Relaxed structures from a DFT study of the gas-phase reaction Hf(CH3O)3Cp + SiH3OH → Hf(OSiH3)(CH3O)2Cp + CH3OH; second reactant: a molecular model of a lone silanol, in its smallest model, surface modeled: silica

They can include metastable forms and fragments. Learned potentials proposed many of the starting structures.

A free molecule (7 C, 14 H, 1 Hf, 3 O and 1 Si atoms, singlet), relaxed in ωB97X-D3(BJ):
26
pbc="F F F"
Hf -0.072 -0.297 0.198
C -1.932 0.356 2.812
H -2.189 1.409 2.59
H -2.873 -0.217 2.887
H -1.434 0.326 3.797
O -1.106 -0.181 1.827
C -1.411 -2.566 -1.772
H -0.76 -3.416 -2.04
H -2.375 -2.972 -1.416
H -1.606 -1.981 -2.691
O -0.814 -1.78 -0.79
C 1.023 1.901 -0.384
H 1.96 2.151 0.113
C -0.277 2.215 0.075
H -0.521 2.751 0.993
C -1.213 1.68 -0.852
H -2.299 1.742 -0.774
C -0.484 1.046 -1.89
H -0.913 0.526 -2.747
C 0.897 1.171 -1.597
H 1.72 0.773 -2.192
O 1.722 -0.903 0.756
Si 3.342 -0.932 0.773
H 3.86 -2.204 0.2
H 3.893 0.195 -0.039
H 3.863 -0.792 2.161

The products' complex (8 C, 18 H, 1 Hf, 4 O and 1 Si atoms, singlet), relaxed in ωB97X-D3(BJ):
32
pbc="F F F"
Hf -0.155 -0.015 -0.008
C -0.931 -2.134 2.579
H -1.738 -2.715 3.052
H -0.505 -1.432 3.306
H -0.128 -2.803 2.235
O -1.457 -1.358 1.5
C 2.016 0.651 -2.381
H 1.912 0.139 -3.355
H 1.823 1.729 -2.541
H 3.063 0.539 -2.048
O 1.139 0.112 -1.446
C -1.368 -1.692 -2.344
H -1.675 -2.742 -2.499
H -0.414 -1.529 -2.878
H -2.136 -1.046 -2.809
O -1.237 -1.418 -0.973
C -1.298 1.666 1.495
H -1.499 1.358 2.521
C -0.12 2.301 1.029
H 0.748 2.567 1.633
C -0.248 2.486 -0.368
H 0.5 2.928 -1.025
C -1.508 1.969 -0.769
H -1.896 1.946 -1.788
C -2.158 1.465 0.385
H -3.131 0.974 0.411
O 1.221 -0.589 1.335
H -1.757 -1.924 0.764
Si 2.832 -0.406 1.257
H 3.446 -0.712 2.581
H 3.449 -1.31 0.246
H 3.208 0.995 0.901
